Relaxed structures from a DFT study of interstitial H in amorphous In-Ga-Zn oxide (In:Ga:Zn = 1:3:6)

They can include metastable forms and reference structures, such as a clean host or a free molecule. Learned potentials proposed many of the starting structures, and made any amorphous part.

A periodic cell (Ga21HIn7O84Zn42, charge +1), relaxed in HSE06:
155
Lattice="12.4841 0 0 0 12.4841 0 0 0 12.4841" pbc="T T T"
O 6.878 2.985 0.05
Ga 3.602 7.537 0.066
Zn 1.098 5.2 0.181
O 0.407 10.86 0.407
Zn 11.35 3.714 0.503
Zn 6.203 4.709 0.564
Zn 2.239 11.537 0.745
O 9.66 2.759 0.802
O 1.525 0.837 1.097
O 2.455 6.232 1.062
O 11.164 0.486 1.181
O 8.069 0.26 1.26
In 10.71 6.942 1.332
O 9.087 5.627 1.414
O 0.147 8.129 1.369
O 4.762 1.289 1.503
O 0.627 3.79 1.529
O 6.108 10.288 1.517
Zn 6.63 1.757 1.556
Zn 3.859 3.044 1.683
O 4.461 7.65 1.699
Ga 9.6 1.222 1.825
O 10.17 8.809 2.15
O 5.195 4.517 2.209
Ga 0.189 0.382 2.267
Zn 3.879 5.91 2.449
Ga 5.645 8.787 2.444
Zn 1.227 6.917 2.485
O 2.705 11.288 2.632
Zn 7.339 11.389 2.602
Zn 8.842 4.269 2.715
Zn 4.193 12.419 2.798
O 7.203 7.969 2.866
H 2.222 9.657 2.931
O 7.594 2.637 2.982
In 12.031 9.313 2.97
O 11.873 6.479 3.127
Ga 1.174 3.239 3.168
Ga 8.773 8.855 3.282
O 2.995 3.146 3.436
O 12.154 11.391 3.387
O 5.982 12.321 3.518
O 9.738 0.864 3.64
O 0.331 1.66 3.588
O 10.517 3.758 3.625
O 1.715 9.122 3.588
O 8.644 10.615 3.738
Zn 6.217 3.864 3.824
O 2.67 6.536 3.889
O 4.92 9.21 4.066
Ga 11.546 5.109 4.231
Zn 1.655 11.297 4.2
Zn 10.278 11.504 4.344
Zn 11.099 2.107 4.413
O 7.751 4.946 4.377
Zn 7.302 6.761 4.388
Zn 8.158 1.651 4.54
Zn 3.276 8.314 4.521
O 0.758 4.409 4.629
O 9.004 7.689 4.677
O 3.791 0.634 4.897
O 11.648 8.853 4.992
Ga 3.642 2.49 5.057
Ga 5.482 12.442 5.237
O 5.387 3.018 5.356
Ga 1.919 5.721 5.374
Ga 10.501 7.569 5.627
O 10.746 5.674 5.838
O 7.099 0.62 5.908
In 5.828 9.197 5.91
Zn 8.862 4.759 5.982
O 1.418 11.332 6.009
O 8.673 2.808 6.141
O 6.464 7.164 6.147
O 11.343 1.698 6.246
O 0.795 6.835 6.334
O 10.254 11.325 6.305
O 2.399 2.386 6.422
O 3.342 5.169 6.371
O 3.914 8.215 6.405
Zn 0.494 8.753 6.39
O 5.082 11.086 6.409
Zn 2.48 0.316 6.692
Zn 6.722 2.482 6.713
Zn 12.153 11.812 6.811
Zn 4.745 6.406 6.881
O 7.596 9.675 6.905
Zn 0.484 2.354 6.989
In 8.201 11.675 7.037
Ga 9.913 2.081 7.34
Zn 12.077 5.731 7.428
O 10.012 7.938 7.367
In 7.965 7.534 7.646
Zn 2.685 3.947 7.691
Zn 10.273 9.796 7.691
O 8.46 5.451 7.812
O 12.246 9.905 7.77
O 0.709 4.086 7.913
O 0.656 0.596 7.987
Zn 3.252 8.921 7.991
O 3.858 0.496 8.062
O 9.151 0.665 8.182
Ga 4.972 11.537 8.22
O 6.715 2.731 8.571
O 10.496 3.223 8.636
O 5.388 6.022 8.669
O 6.732 11.835 8.676
O 1.745 8.131 8.811
Zn 5.678 4.211 8.884
Ga 9.505 4.7 9.102
O 4.29 10.072 9.061
O 3.766 3.473 9.237
O 11.179 5.69 9.246
O 9.407 10.446 9.348
O 7.242 8.248 9.444
Ga 0.539 9.433 9.351
Ga 3.702 1.622 9.513
Zn 7.395 10.153 9.571
Ga 0.918 0.095 9.722
Zn 6.903 1.124 9.65
Zn 9.993 12.377 9.697
In 12.366 3.959 9.82
O 1.532 10.851 9.945
Zn 2.157 6.943 10.247
In 5.767 7.167 10.411
O 5.134 1.098 10.499
O 2.147 1.24 10.457
O 11.722 12.473 10.528
O 11.91 8.727 10.634
O 1.461 5.187 10.674
Zn 3.212 10.121 10.718
O 8.984 4.37 10.841
Zn 11.263 6.805 10.833
O 8.489 1.075 10.968
Zn 3.311 4.418 10.978
Zn 9.915 9.331 10.971
O 3.9 6.316 11.108
O 6.971 10.972 11.373
O 12.28 2.856 11.472
O 2.302 8.524 11.618
O 4.95 8.743 11.634
Ga 8.53 2.838 11.772
O 6.67 6.013 11.83
O 9.721 7.58 11.763
O 9.84 11.038 12.011
Ga 8.285 12.019 12.048
Zn 8.545 6.046 12.056
Zn 4.311 0.993 12.164
Zn 1.452 2.198 12.213
O 3.9 11.366 12.158
Ga 11.504 11.83 12.239
O 3.275 3.047 12.333
Zn 0.558 9.045 12.262
Ga 5.503 10.362 12.291
O 11.686 5.655 12.409

A periodic cell (Ga21HIn7O84Zn42, charge -1), relaxed in r2SCAN:
155
Lattice="12.4841 0 0 0 12.4841 0 0 0 12.4841" pbc="T T T"
O 6.963 3.031 0.053
Zn 1.279 5.078 0.1
Ga 3.579 7.635 0.088
O 0.577 10.854 0.486
Zn 11.323 3.878 0.556
Zn 6.239 4.772 0.55
O 1.889 0.942 0.847
O 9.742 2.69 0.81
O 2.469 6.314 1.032
O 11.445 0.471 1.206
Zn 2.509 10.595 1.152
O 8.161 0.228 1.269
O 9.218 5.487 1.305
In 10.71 6.985 1.315
O 4.718 1.387 1.433
O 0.162 8.155 1.432
O 6.259 10.158 1.443
Zn 6.618 1.734 1.472
O 4.825 7.343 1.474
H 2.989 9.111 1.508
Zn 3.847 3.129 1.562
O 0.531 4.019 1.658
Ga 9.803 1.103 1.776
Ga 0.685 0.218 2.133
O 5.244 4.503 2.174
Ga 5.712 8.657 2.343
O 10.16 8.773 2.272
Zn 3.885 5.894 2.408
Zn 1.128 6.718 2.387
Zn 8.88 4.152 2.637
Zn 7.316 11.37 2.591
Zn 3.974 0.259 2.837
O 2.324 11.745 2.75
O 7.277 7.916 2.889
O 7.558 2.589 2.958
In 12.074 9.209 3.138
Ga 1.22 3.262 3.15
O 11.816 6.486 3.184
O 0.512 1.593 3.433
O 3.054 3.27 3.416
Ga 8.786 8.852 3.437
O 12.122 11.316 3.412
O 5.801 12.19 3.382
O 9.794 0.821 3.606
O 10.526 3.671 3.634
Zn 6.25 3.853 3.78
O 2.626 6.561 3.8
O 8.581 10.632 3.823
O 4.894 9.102 3.93
Zn 11.28 1.972 4.243
Ga 11.52 5.055 4.241
O 7.827 4.906 4.307
Zn 10.333 11.44 4.321
Zn 7.268 6.688 4.375
Zn 3.174 8.406 4.407
O 1.449 9.183 4.407
Zn 1.489 11.158 4.373
Zn 8.271 1.687 4.501
O 0.747 4.383 4.647
O 3.891 0.84 4.881
O 8.869 7.695 4.881
Ga 3.703 2.715 5.082
O 11.353 8.905 5.096
Ga 5.513 12.452 5.132
Ga 1.883 5.767 5.318
O 5.457 3.179 5.42
Ga 10.428 7.503 5.749
O 7.119 0.62 5.814
In 5.783 9.194 5.808
O 10.703 5.618 5.861
Zn 8.843 4.729 5.967
O 11.396 1.72 6.127
O 8.668 2.783 6.146
O 6.411 7.136 6.105
Zn 0.544 8.815 6.148
O 1.393 11.701 6.128
O 3.321 5.168 6.299
O 0.727 6.83 6.281
O 3.908 8.222 6.342
O 5.022 11.12 6.315
O 10.239 11.359 6.307
O 2.442 2.478 6.432
Zn 2.669 0.481 6.58
Zn 6.749 2.43 6.746
Zn 4.707 6.411 6.828
O 7.496 9.7 6.914
Zn 12.105 11.957 6.867
Zn 0.512 2.373 6.959
In 8.211 11.694 7.02
Ga 9.992 2.066 7.272
Zn 12.104 5.76 7.436
O 9.965 7.922 7.497
In 7.899 7.54 7.61
Zn 10.325 9.8 7.635
Zn 2.689 4.022 7.72
O 12.285 9.918 7.661
O 8.393 5.413 7.801
O 0.723 4.114 7.876
Zn 3.227 8.936 7.913
O 3.923 0.569 8.076
Ga 4.968 11.54 8.145
O 9.211 0.682 8.155
O 0.332 0.79 8.159
O 6.625 2.625 8.623
O 10.531 3.255 8.551
O 5.4 6.023 8.613
O 1.733 8.141 8.732
O 6.71 11.883 8.668
Zn 5.772 4.235 8.828
O 4.268 10.09 8.997
Ga 9.521 4.712 9.057
O 3.814 3.508 9.22
O 11.173 5.723 9.221
Ga 0.551 9.469 9.266
O 9.43 10.477 9.329
O 7.245 8.271 9.443
Zn 7.409 10.177 9.518
Ga 3.754 1.661 9.565
Ga 0.895 0.14 9.749
Zn 10.052 12.42 9.678
In 12.357 3.955 9.776
Zn 6.738 1.079 9.851
O 1.555 10.899 9.861
Zn 2.136 6.981 10.19
O 2.137 1.325 10.43
In 5.755 7.182 10.391
O 1.453 5.222 10.543
O 11.937 8.783 10.607
O 11.729 12.425 10.611
Zn 3.202 10.128 10.68
O 4.988 1.098 10.768
O 9.093 4.323 10.818
Zn 11.347 6.829 10.818
Zn 3.366 4.529 10.856
Zn 9.941 9.333 10.913
O 8.502 1.044 10.965
O 3.893 6.396 11.067
O 7.005 11.006 11.326
O 12.187 2.944 11.495
O 2.26 8.516 11.502
O 4.938 8.782 11.566
O 6.748 5.923 11.678
O 9.752 7.582 11.744
Ga 8.607 2.808 11.779
Zn 8.615 5.996 11.97
Zn 1.359 2.277 12.131
O 9.908 10.968 12.093
Ga 8.361 11.974 12.057
O 3.878 11.213 12.245
Zn 3.737 0.707 12.309
Zn 0.569 9.019 12.282
Ga 5.557 10.357 12.264
Ga 11.605 11.739 12.31
O 2.917 3.543 12.426
O 11.818 5.758 12.401

A periodic cell (Ga21HIn7O84Zn42, charge -1), relaxed in HSE06:
155
Lattice="12.4841 0 0 0 12.4841 0 0 0 12.4841" pbc="T T T"
O 6.969 3.032 0.049
Zn 1.275 5.084 0.111
Ga 3.588 7.633 0.08
O 0.575 10.859 0.47
Zn 11.334 3.863 0.552
Zn 6.242 4.765 0.552
O 1.895 0.931 0.825
O 9.751 2.672 0.794
O 2.468 6.322 1.03
O 11.448 0.467 1.212
Zn 2.505 10.618 1.152
O 8.164 0.231 1.264
O 9.224 5.49 1.316
In 10.725 6.969 1.319
O 4.727 1.386 1.444
O 0.163 8.169 1.442
O 6.249 10.153 1.442
Zn 6.629 1.745 1.472
O 4.809 7.363 1.482
H 2.984 9.126 1.527
Zn 3.847 3.122 1.562
O 0.54 3.991 1.646
Ga 9.805 1.101 1.772
Ga 0.695 0.236 2.12
O 5.233 4.506 2.174
O 10.165 8.748 2.258
Zn 3.885 5.907 2.401
Zn 1.152 6.762 2.4
Ga 5.708 8.662 2.351
Zn 7.31 11.368 2.579
Zn 8.882 4.173 2.665
O 2.314 11.766 2.752
Zn 3.979 0.259 2.851
O 7.269 7.907 2.874
O 7.557 2.6 2.964
Ga 1.219 3.261 3.148
In 12.057 9.208 3.135
O 11.83 6.478 3.169
O 0.505 1.598 3.42
O 3.048 3.246 3.417
Ga 8.779 8.84 3.401
O 12.105 11.297 3.409
O 5.799 12.172 3.393
O 9.794 0.827 3.6
O 10.535 3.684 3.635
Zn 6.245 3.855 3.784
O 2.639 6.567 3.812
O 8.589 10.616 3.781
O 4.914 9.094 3.952
Zn 11.278 1.978 4.243
Ga 11.532 5.063 4.235
O 7.812 4.918 4.318
Zn 10.316 11.436 4.317
Zn 7.265 6.704 4.384
Zn 3.183 8.416 4.423
O 1.448 9.175 4.401
Zn 1.46 11.146 4.36
Zn 8.277 1.692 4.5
O 0.757 4.394 4.632
O 3.908 0.832 4.889
O 8.869 7.702 4.851
Ga 3.701 2.7 5.079
O 11.356 8.879 5.084
Ga 5.523 12.44 5.136
Ga 1.895 5.765 5.317
O 5.446 3.174 5.418
Ga 10.404 7.503 5.74
O 7.126 0.61 5.811
O 10.704 5.627 5.847
In 5.79 9.199 5.825
Zn 8.842 4.728 5.971
O 11.386 1.75 6.125
O 6.419 7.153 6.121
Zn 0.536 8.782 6.135
O 1.399 11.699 6.115
O 8.664 2.782 6.15
O 3.323 5.178 6.309
O 0.738 6.809 6.29
O 5.033 11.12 6.326
O 10.229 11.349 6.306
O 2.437 2.469 6.422
O 3.923 8.237 6.36
Zn 2.682 0.47 6.569
Zn 6.747 2.423 6.739
Zn 4.709 6.425 6.848
O 7.499 9.716 6.914
Zn 12.116 11.913 6.87
Zn 0.508 2.349 6.979
In 8.212 11.7 7.026
Ga 9.991 2.07 7.274
Zn 12.097 5.729 7.421
O 9.937 7.921 7.478
In 7.89 7.534 7.625
Zn 10.316 9.792 7.636
Zn 2.68 4.013 7.705
O 12.279 9.892 7.659
O 8.404 5.421 7.805
O 0.717 4.096 7.89
Zn 3.242 8.96 7.926
O 3.924 0.568 8.078
O 9.222 0.677 8.147
O 0.307 0.762 8.153
Ga 4.976 11.551 8.15
O 6.608 2.624 8.613
O 10.525 3.259 8.551
O 5.406 6.023 8.627
O 1.751 8.155 8.737
O 6.713 11.885 8.67
Zn 5.743 4.225 8.839
O 4.266 10.118 9.011
Ga 9.52 4.709 9.061
O 3.799 3.506 9.218
O 11.169 5.718 9.222
Ga 0.551 9.461 9.262
O 9.433 10.471 9.337
O 7.223 8.271 9.431
Zn 7.415 10.176 9.521
Ga 3.741 1.66 9.561
Ga 0.879 0.138 9.746
Zn 10.046 12.415 9.681
Zn 6.731 1.088 9.845
In 12.357 3.976 9.782
O 1.535 10.9 9.854
Zn 2.15 6.996 10.197
O 2.119 1.33 10.399
In 5.763 7.173 10.401
O 1.444 5.242 10.544
O 11.947 8.775 10.606
O 11.723 12.438 10.619
Zn 3.187 10.149 10.683
O 4.976 1.111 10.761
O 9.079 4.321 10.814
Zn 11.342 6.826 10.821
Zn 3.342 4.535 10.851
Zn 9.958 9.339 10.934
O 8.49 1.045 10.968
O 3.899 6.396 11.066
O 7.011 10.995 11.336
O 12.203 2.957 11.481
O 2.272 8.527 11.511
O 4.952 8.766 11.566
O 6.75 5.938 11.698
O 9.758 7.581 11.747
Ga 8.61 2.807 11.78
Zn 8.618 6 11.986
Zn 1.377 2.277 12.113
O 9.91 10.984 12.093
Ga 8.357 11.977 12.056
O 3.894 11.208 12.241
Zn 3.765 0.701 12.317
Zn 0.576 9.022 12.286
Ga 5.56 10.338 12.261
Ga 11.607 11.75 12.311
O 2.925 3.544 12.422
O 11.814 5.757 12.406

A periodic cell (Ga21HIn7O84Zn42, charge -1), relaxed in r2SCAN:
155
Lattice="12.4841 0 0 0 12.4841 0 0 0 12.4841" pbc="T T T"
Ga 3.621 7.559 0.039
O 6.926 3.061 0.099
Zn 1.271 4.973 0.129
O 0.454 10.853 0.369
Zn 11.353 3.805 0.548
Zn 6.216 4.787 0.544
O 9.69 2.779 0.82
Zn 2.252 11.472 0.841
O 2.484 6.247 0.988
O 1.545 0.832 1.143
O 11.188 0.484 1.183
O 8.073 0.271 1.271
In 10.722 6.976 1.3
O 4.732 1.334 1.414
O 9.123 5.6 1.352
O 0.225 8.16 1.397
Zn 6.613 1.781 1.541
O 6.243 10.237 1.53
Zn 3.821 3.074 1.602
O 0.505 3.993 1.702
O 4.508 7.666 1.669
Ga 9.623 1.223 1.83
O 5.196 4.534 2.172
O 10.184 8.79 2.214
Ga 0.203 0.36 2.32
Zn 3.871 5.926 2.411
Zn 1.141 6.706 2.353
Ga 5.688 8.78 2.486
Zn 8.835 4.27 2.681
O 2.772 11.294 2.685
Zn 7.367 11.4 2.653
Zn 4.162 0.051 2.823
O 7.239 7.924 2.876
O 7.585 2.631 2.982
In 12.099 9.23 3.079
Ga 1.164 3.261 3.218
O 11.824 6.527 3.169
O 3 3.177 3.406
Ga 8.802 8.821 3.383
O 12.122 11.367 3.371
O 5.982 12.358 3.511
O 9.734 0.843 3.645
O 0.294 1.688 3.599
O 10.464 3.771 3.68
Zn 6.216 3.886 3.783
O 2.599 6.564 3.775
O 8.639 10.597 3.803
O 4.923 9.225 4.075
Zn 1.706 11.171 4.206
O 7.753 4.952 4.346
Ga 11.526 5.119 4.255
Zn 3.184 8.432 4.327
O 1.437 9.184 4.316
Zn 11.064 2.105 4.432
Zn 7.229 6.755 4.42
Zn 10.323 11.431 4.362
Zn 8.143 1.618 4.53
O 0.737 4.431 4.672
O 8.922 7.65 4.807
O 3.852 0.739 4.877
O 11.33 9.001 5.039
Ga 3.659 2.594 5.057
Ga 1.883 5.825 5.327
Ga 5.474 12.414 5.26
O 5.4 3.142 5.372
Ga 10.47 7.548 5.711
O 7.091 0.626 5.913
O 10.722 5.66 5.877
O 1.337 11.697 5.929
Zn 8.86 4.756 5.955
In 5.645 9.177 6.046
O 8.675 2.802 6.131
Zn 0.546 8.918 6.063
O 6.413 7.145 6.165
O 3.795 8.045 6.227
O 11.337 1.678 6.268
O 3.287 5.147 6.294
O 0.702 6.901 6.254
O 10.225 11.402 6.34
O 2.395 2.444 6.402
O 4.995 11.116 6.462
Zn 2.581 0.408 6.653
Zn 6.714 2.495 6.689
Zn 4.73 6.321 6.793
Zn 12.129 11.989 6.801
O 7.523 9.65 6.911
Zn 0.49 2.381 6.978
In 8.167 11.651 7.061
Ga 9.891 2.076 7.357
Zn 12.126 5.826 7.467
O 10.032 7.95 7.464
In 7.965 7.569 7.611
Zn 10.363 9.828 7.618
O 12.332 9.943 7.641
Zn 2.658 3.982 7.685
O 8.434 5.452 7.791
O 0.689 4.117 7.899
Zn 3.066 8.558 7.852
O 3.929 0.55 8.029
O 0.599 0.711 8.097
O 9.109 0.682 8.233
Ga 4.854 11.386 8.395
O 6.755 2.717 8.552
O 5.351 5.978 8.612
O 10.48 3.225 8.652
O 4.417 9.534 8.722
O 6.702 11.794 8.685
O 1.578 7.957 8.789
Zn 5.709 4.188 8.851
Ga 9.504 4.734 9.082
O 3.76 3.47 9.202
O 11.179 5.709 9.246
Ga 0.542 9.421 9.252
O 9.447 10.458 9.307
Ga 3.769 1.607 9.522
O 7.351 8.23 9.493
Zn 6.92 1.086 9.621
Zn 7.418 10.145 9.559
Ga 0.995 0.041 9.735
Zn 10.062 12.368 9.672
In 12.344 3.934 9.815
O 1.638 10.789 9.827
H 4.375 11.538 10.001
Zn 2.105 6.942 10.297
In 5.743 7.201 10.305
O 2.254 1.149 10.541
Zn 3.41 10.074 10.523
O 11.778 12.43 10.539
O 5.222 1.417 10.615
O 1.456 5.165 10.597
O 11.931 8.77 10.607
O 9.009 4.393 10.837
Zn 11.342 6.82 10.835
Zn 3.346 4.454 10.873
Zn 9.939 9.329 10.905
O 8.504 1.097 10.984
O 3.911 6.342 11.06
O 6.984 10.998 11.372
O 12.294 2.878 11.53
O 2.348 8.556 11.556
O 4.972 8.763 11.575
Ga 8.553 2.86 11.781
O 6.673 6.054 11.767
O 9.763 7.593 11.754
Zn 8.55 6.077 12.004
O 9.854 11.025 12.001
Zn 4.461 0.638 12.115
Ga 8.313 12.032 12.055
Zn 1.46 2.091 12.177
Zn 0.613 9.039 12.245
Ga 5.572 10.307 12.335
O 3.939 11.263 12.32
Ga 11.522 11.808 12.258
O 2.912 3.434 12.448
O 11.793 5.704 12.408

A periodic cell (Ga21HIn7O84Zn42, charge -1), relaxed in HSE06:
155
Lattice="12.4841 0 0 0 12.4841 0 0 0 12.4841" pbc="T T T"
Ga 3.624 7.558 0.037
O 6.935 3.061 0.095
Zn 1.265 4.98 0.137
O 0.451 10.852 0.357
Zn 11.353 3.802 0.544
Zn 6.217 4.776 0.549
O 9.695 2.758 0.807
Zn 2.248 11.467 0.847
O 2.482 6.252 0.99
O 1.526 0.821 1.124
O 11.183 0.468 1.188
O 8.074 0.27 1.263
In 10.74 6.963 1.304
O 4.743 1.327 1.411
O 9.148 5.592 1.362
O 0.236 8.173 1.413
Zn 6.623 1.788 1.535
O 6.233 10.227 1.523
Zn 3.82 3.06 1.597
O 0.503 3.972 1.697
O 4.497 7.671 1.67
Ga 9.624 1.213 1.823
O 5.186 4.529 2.172
O 10.198 8.772 2.194
Ga 0.201 0.351 2.312
Zn 3.87 5.931 2.403
Zn 1.162 6.735 2.369
Ga 5.684 8.774 2.478
Zn 7.357 11.396 2.637
Zn 8.838 4.282 2.709
O 2.759 11.319 2.691
Zn 4.168 0.051 2.831
O 7.233 7.917 2.857
O 7.577 2.639 2.987
In 12.092 9.228 3.08
Ga 1.162 3.252 3.212
O 11.836 6.519 3.159
Ga 8.801 8.81 3.335
O 2.993 3.154 3.403
O 12.121 11.355 3.361
O 5.979 12.331 3.522
O 9.733 0.848 3.636
O 0.293 1.681 3.583
O 10.469 3.779 3.692
Zn 6.211 3.886 3.788
O 2.616 6.562 3.79
O 8.651 10.582 3.751
O 4.936 9.207 4.076
Zn 1.69 11.148 4.209
Ga 11.537 5.124 4.251
O 1.437 9.168 4.316
Zn 11.072 2.103 4.422
O 7.739 4.96 4.355
Zn 7.234 6.768 4.422
Zn 3.192 8.426 4.354
Zn 10.307 11.429 4.354
Zn 8.154 1.63 4.529
O 0.745 4.433 4.657
O 8.93 7.651 4.758
O 3.869 0.737 4.887
O 11.333 8.977 5.027
Ga 3.66 2.584 5.051
Ga 1.893 5.813 5.329
Ga 5.485 12.409 5.266
O 5.391 3.138 5.372
Ga 10.444 7.548 5.699
O 7.102 0.619 5.907
O 10.723 5.67 5.863
O 1.35 11.693 5.934
Zn 8.857 4.756 5.96
In 5.674 9.194 6.026
O 8.671 2.803 6.136
Zn 0.534 8.875 6.058
O 6.427 7.168 6.171
O 11.332 1.702 6.26
O 3.294 5.166 6.313
O 0.715 6.875 6.263
O 3.831 8.077 6.253
O 10.22 11.394 6.332
O 2.392 2.445 6.39
O 5.011 11.117 6.471
Zn 2.597 0.409 6.633
Zn 6.713 2.484 6.687
Zn 4.738 6.346 6.818
Zn 12.141 11.953 6.805
O 7.529 9.67 6.91
Zn 0.489 2.359 6.994
In 8.17 11.664 7.07
Ga 9.897 2.081 7.354
O 9.995 7.952 7.439
Zn 12.117 5.793 7.45
In 7.95 7.568 7.628
Zn 10.352 9.821 7.615
O 12.322 9.917 7.639
Zn 2.651 3.977 7.674
O 8.444 5.462 7.795
O 0.685 4.1 7.91
Zn 3.097 8.608 7.867
O 3.927 0.563 8.027
O 0.569 0.695 8.099
O 9.134 0.677 8.22
Ga 4.861 11.416 8.406
O 6.73 2.717 8.546
O 10.477 3.233 8.645
O 5.369 5.984 8.629
O 6.71 11.809 8.687
O 1.61 7.98 8.788
O 4.394 9.6 8.775
Zn 5.675 4.178 8.867
Ga 9.502 4.732 9.084
O 3.743 3.469 9.205
O 11.175 5.705 9.244
Ga 0.544 9.414 9.249
O 9.446 10.45 9.311
Ga 3.757 1.605 9.526
O 7.321 8.233 9.482
Zn 6.896 1.101 9.633
Zn 7.416 10.15 9.557
Ga 0.977 0.046 9.736
Zn 10.058 12.359 9.673
In 12.344 3.955 9.817
O 1.613 10.797 9.828
H 4.389 11.614 10.019
Zn 2.122 6.956 10.295
In 5.757 7.182 10.331
O 2.236 1.155 10.524
Zn 3.387 10.11 10.529
O 11.769 12.444 10.549
O 5.203 1.444 10.626
O 1.444 5.189 10.596
O 11.941 8.76 10.605
O 9.004 4.386 10.833
Zn 11.337 6.816 10.835
Zn 3.316 4.456 10.874
Zn 9.953 9.33 10.919
O 8.489 1.096 10.986
O 3.917 6.337 11.066
O 6.983 10.993 11.379
O 12.296 2.9 11.515
O 2.356 8.56 11.565
O 4.99 8.736 11.591
Ga 8.558 2.857 11.78
O 6.684 6.055 11.787
O 9.767 7.59 11.755
Zn 8.562 6.072 12.022
O 9.853 11.034 11.996
Ga 8.31 12.032 12.05
Zn 4.466 0.621 12.114
Zn 1.453 2.096 12.171
Zn 0.618 9.037 12.25
Ga 5.573 10.289 12.327
O 3.942 11.249 12.317
Ga 11.523 11.809 12.258
O 11.793 5.71 12.413
O 2.903 3.436 12.45

A periodic cell (Ga21HIn7O84Zn42, charge -1), relaxed in r2SCAN:
155
Lattice="12.4841 0 0 0 12.4841 0 0 0 12.4841" pbc="T T T"
O 6.918 3.086 0.176
Zn 1.13 5.237 0.182
Ga 3.547 7.709 0.207
Zn 11.427 3.621 0.496
Zn 6.278 4.897 0.66
O 0.21 10.595 0.677
O 1.498 0.519 0.752
O 9.705 2.732 0.853
Zn 2.333 11.171 0.895
O 2.426 6.31 1.137
O 8.114 0.251 1.296
O 11.319 0.461 1.329
In 10.57 6.864 1.35
O 0.018 8.025 1.343
O 8.854 5.623 1.381
O 2.965 9.316 1.35
O 4.731 1.302 1.54
O 0.733 3.747 1.461
O 4.888 7.33 1.546
O 6.246 10.138 1.464
Zn 6.617 1.739 1.559
Zn 3.962 3.132 1.663
Ga 9.713 1.154 1.861
O 9.918 8.78 2.043
O 5.229 4.578 2.261
H 3.087 9.313 2.309
Ga 0.576 0.233 2.37
Ga 5.506 8.777 2.449
Zn 3.851 5.989 2.538
Zn 1.071 6.857 2.496
Zn 8.86 4.158 2.623
In 11.803 9.526 2.589
Zn 7.34 11.349 2.594
Zn 3.998 0.117 2.933
O 2.285 11.745 2.882
O 7.556 2.585 3.028
Ga 1.258 3.3 3.146
O 11.743 6.344 3.093
O 3.083 3.279 3.447
O 0.49 1.684 3.517
O 6.962 8.365 3.531
Ga 8.767 8.916 3.452
O 12.153 11.362 3.479
O 5.835 12.094 3.458
O 10.53 3.63 3.552
O 9.784 0.851 3.689
Zn 6.259 3.897 3.827
O 8.708 10.703 3.78
O 2.539 6.768 3.875
O 4.506 9.276 3.907
Ga 11.49 4.991 4.243
Zn 11.257 2.004 4.34
O 7.857 4.897 4.348
Zn 7.375 6.68 4.424
Zn 1.579 10.8 4.441
Zn 10.377 11.506 4.406
Zn 8.276 1.714 4.582
O 0.773 4.441 4.587
O 9.129 7.534 4.585
O 11.594 8.894 4.714
Zn 2.878 8.668 4.754
O 3.979 0.866 4.923
Ga 3.722 2.728 5.121
Ga 5.569 12.435 5.198
Ga 1.841 5.847 5.345
O 5.453 3.261 5.47
Ga 10.668 7.521 5.53
In 5.839 9.139 5.59
O 10.734 5.586 5.849
O 7.152 0.637 5.884
Zn 0.674 8.933 5.935
O 1.302 11.94 5.902
Zn 8.873 4.77 6.028
O 6.499 7.109 6.139
O 11.395 1.753 6.212
O 8.704 2.817 6.202
O 0.592 6.902 6.223
O 3.276 5.234 6.308
O 5.096 11.047 6.309
O 4.016 8.189 6.357
O 10.295 11.341 6.351
Zn 2.704 0.463 6.535
O 2.469 2.497 6.472
Zn 6.758 2.503 6.74
O 7.584 9.651 6.717
Zn 4.773 6.391 6.824
Zn 12.146 11.979 6.864
Zn 0.555 2.346 7.019
In 8.244 11.63 7.032
O 10.08 7.937 7.258
Ga 9.98 2.059 7.355
Zn 12.063 5.79 7.459
In 8.003 7.612 7.581
Zn 10.438 9.768 7.644
O 12.4 9.878 7.585
Zn 2.7 4.069 7.738
O 8.451 5.479 7.846
O 0.724 4.141 7.899
Zn 3.313 8.829 7.947
O 3.967 0.515 8.017
Ga 5.008 11.474 8.127
O 9.21 0.641 8.217
O 0.363 0.754 8.207
O 6.733 2.729 8.606
O 10.52 3.226 8.647
O 5.282 6.015 8.664
O 1.807 8.015 8.739
O 6.761 11.805 8.651
Zn 5.719 4.236 8.899
O 4.28 10.059 9.008
Ga 9.518 4.701 9.107
O 3.787 3.5 9.247
Ga 0.614 9.36 9.209
O 11.191 5.69 9.26
O 9.473 10.411 9.297
O 7.227 8.266 9.409
Ga 3.785 1.633 9.49
Zn 7.438 10.152 9.602
Zn 6.916 1.099 9.681
Zn 10.133 12.332 9.682
Ga 0.944 0.081 9.786
In 12.386 3.913 9.806
O 1.539 10.81 9.902
Zn 2.225 6.896 10.232
O 2.24 1.214 10.432
In 5.7 7.193 10.398
O 11.941 8.701 10.532
O 5.175 1.158 10.563
O 1.47 5.154 10.698
Zn 3.235 10.11 10.692
O 11.778 12.391 10.658
O 9.056 4.337 10.861
Zn 11.327 6.782 10.855
Zn 9.995 9.34 10.949
O 8.482 1.105 11.006
Zn 3.374 4.435 11.027
O 3.893 6.33 11.211
O 12.305 2.773 11.45
O 7.005 10.997 11.361
O 2.257 8.474 11.472
O 6.701 5.915 11.648
O 4.903 8.801 11.589
O 9.748 7.566 11.73
Ga 8.527 2.847 11.833
Zn 8.558 6.036 11.916
O 9.876 11.036 12.032
O 3.948 11.393 12.125
Ga 8.329 12.029 12.064
Zn 4.188 0.94 12.182
Zn 1.491 2.136 12.197
Zn 0.577 8.932 12.223
Ga 5.527 10.381 12.29
O 3.281 3.039 12.354
O 11.657 5.591 12.441
Ga 11.569 11.818 12.382
